Relaxed crystal structures

KAl2(PO4)2F·4H2O (Pba2), relaxed in r2SCAN+rVV10:
{"group": "Pba2", "cell": {"a": 9.249, "b": 9.712, "c": 5.474}, "sites": [["K", "2a", 0, 0, 0.0011], ["Al", "4c", 0.1431, 0.3906, 0.0464], ["H", "4c", 0.0178, 0.729, 0.3637], ["H", "4c", 0.1468, 0.227, 0.4006], ["H", "4c", 0.2156, 0.8845, 0.4404], ["H", "4c", 0.2252, 0.5392, 0.4109], ["P", "4c", 0.1452, 0.6764, 0.7939], ["O", "4c", 0.0204, 0.324, 0.8133], ["O", "4c", 0.0725, 0.248, 0.2761], ["O", "4c", 0.1846, 0.7091, 0.5266], ["O", "4c", 0.2105, 0.536, 0.8614], ["O", "4c", 0.2021, 0.7864, 0.9693], ["O", "4c", 0.2369, 0.9585, 0.3227], ["F", "2b", 0, 0.5, 0.1803]]}

KMgPO4·6H2O (Pmn21), relaxed in r2SCAN+rVV10:
{"group": "Pmn2_1", "cell": {"a": 6.814, "b": 6.1, "c": 11.001}, "sites": [["K", "2a", 0, 0.1338, 0.0066], ["Mg", "2a", 0, 0.1191, 0.3537], ["H", "2a", 0, 0.6682, 0.3883], ["H", "2a", 0, 0.7698, 0.5212], ["H", "4b", 0.1181, 0.5018, 0.2352], ["H", "4b", 0.204, 0.2864, 0.5458], ["H", "4b", 0.1757, 0.6782, 0.9251], ["H", "4b", 0.1783, 0.8824, 0.7085], ["H", "4b", 0.2497, 0.1297, 0.7192], ["P", "2a", 0, 0.5002, 0.7277], ["O", "2a", 0, 0.4365, 0.275], ["O", "2a", 0, 0.5179, 0.8669], ["O", "2a", 0, 0.7316, 0.6693], ["O", "2a", 0, 0.8065, 0.4331], ["O", "4b", 0.186, 0.3791, 0.6841], ["O", "4b", 0.206, 0.0241, 0.2286], ["O", "4b", 0.2288, 0.2206, 0.4646]]}

KMgPO4·6H2O (P21), relaxed in r2SCAN+rVV10:
{"group": "P2_1", "cell": {"a": 6.072, "b": 10.993, "c": 6.791, "beta": 88.1}, "sites": [["K", "2a", 0.1508, 0.0075, 0.7612], ["Mg", "2a", 0.1113, 0.355, 0.7844], ["H", "2a", 0.6621, 0.3895, 0.799], ["H", "2a", 0.7691, 0.5197, 0.7693], ["H", "2a", 0.4902, 0.2343, 0.8883], ["H", "2a", 0.4992, 0.2363, 0.6512], ["H", "2a", 0.3022, 0.5449, 0.9647], ["H", "2a", 0.2649, 0.5462, 0.5576], ["H", "2a", 0.6779, 0.9266, 0.9018], ["H", "2a", 0.7028, 0.9226, 0.5517], ["H", "2a", 0.894, 0.7094, 0.8825], ["H", "2a", 0.8922, 0.7062, 0.5285], ["H", "2a", 0.1382, 0.7178, 0.9635], ["H", "2a", 0.1414, 0.7212, 0.4631], ["P", "2a", 0.511, 0.7239, 0.7254], ["O", "2a", 0.4297, 0.2756, 0.7703], ["O", "2a", 0.5336, 0.863, 0.7261], ["O", "2a", 0.7415, 0.663, 0.7083], ["O", "2a", 0.7969, 0.4358, 0.8189], ["O", "2a", 0.397, 0.6805, 0.9197], ["O", "2a", 0.3789, 0.6824, 0.5474], ["O", "2a", 0.0188, 0.2351, 1.0032], ["O", "2a", 0.0093, 0.2285, 0.587], ["O", "2a", 0.2268, 0.4676, 1.0016], ["O", "2a", 0.1967, 0.4646, 0.5452]]}

LiUO2(PO4)·4H2O (P4/n), relaxed in r2SCAN+rVV10:
{"group": "P4/n", "origin": 2, "cell": {"a": 6.874, "c": 8.987}, "sites": [["Li", "2a", 0.25, 0.75, 0], ["U", "2c", 0.25, 0.25, 0.3989], ["H", "8g", 0.0807, 0.1058, 0.8838], ["H", "8g", 0.0761, 0.8348, 0.2293], ["P", "2b", 0.25, 0.75, 0.5], ["O", "2c", 0.25, 0.25, 0.2003], ["O", "2c", 0.25, 0.25, 0.5973], ["O", "8g", 0.0308, 0.8063, 0.1284], ["O", "8g", 0.0798, 0.6924, 0.6021]]}

Li2Ca2P6O18·8H2O (P-1), relaxed in r2SCAN+rVV10:
{"group": "P-1", "cell": {"a": 7.169, "b": 7.478, "c": 10.13, "alpha": 85.45, "beta": 74.3, "gamma": 79.05}, "sites": [["Li", "1a", 0, 0, 0], ["Li", "1g", 0, 0.5, 0.5], ["Ca", "2i", 0.1679, 0.1956, 0.2397], ["H", "2i", 0.0666, 0.2589, 0.789], ["H", "2i", 0.0872, 0.6337, 0.0911], ["H", "2i", 0.1513, 0.3474, 0.9764], ["H", "2i", 0.1726, 0.1753, 0.5487], ["H", "2i", 0.2949, 0.2956, 0.5941], ["H", "2i", 0.3068, 0.865, 0.0896], ["H", "2i", 0.3495, 0.3886, 0.9887], ["H", "2i", 0.3593, 0.9902, 0.9634], ["P", "2i", 0.2593, 0.8058, 0.4867], ["P", "2i", 0.3367, 0.8024, 0.7494], ["P", "2i", 0.4115, 0.551, 0.2671], ["O", "2i", 0.0203, 0.2617, 0.8893], ["O", "2i", 0.105, 0.7007, 0.5645], ["O", "2i", 0.123, 0.8592, 0.8147], ["O", "2i", 0.1613, 0.277, 0.6063], ["O", "2i", 0.204, 0.9765, 0.4105], ["O", "2i", 0.2118, 0.3945, 0.0407], ["O", "2i", 0.2442, 0.4518, 0.3257], ["O", "2i", 0.2656, 0.9882, 0.0533], ["O", "2i", 0.3832, 0.8503, 0.5868], ["O", "2i", 0.3805, 0.5832, 0.7534], ["O", "2i", 0.4187, 0.6617, 0.138], ["O", "2i", 0.4336, 0.6717, 0.3859], ["O", "2i", 0.4832, 0.8733, 0.8009]]}

KMgPO4·6H2O (Pmn21), relaxed in r2SCAN:
{"group": "Pmn2_1", "cell": {"a": 6.858, "b": 6.114, "c": 11.064}, "sites": [["K", "2a", 0, 0.1297, 0.0049], ["Mg", "2a", 0, 0.1239, 0.3532], ["H", "2a", 0, 0.6746, 0.3888], ["H", "2a", 0, 0.7735, 0.521], ["H", "4b", 0.1175, 0.5058, 0.2354], ["H", "4b", 0.2037, 0.2889, 0.5451], ["H", "4b", 0.1768, 0.6738, 0.925], ["H", "4b", 0.1793, 0.8788, 0.7087], ["H", "4b", 0.2497, 0.1254, 0.7191], ["P", "2a", 0, 0.4975, 0.7276], ["O", "2a", 0, 0.4416, 0.275], ["O", "2a", 0, 0.5158, 0.8661], ["O", "2a", 0, 0.7284, 0.6694], ["O", "2a", 0, 0.8119, 0.4338], ["O", "4b", 0.1849, 0.3762, 0.6845], ["O", "4b", 0.2057, 0.0278, 0.2284], ["O", "4b", 0.2279, 0.2255, 0.4638]]}
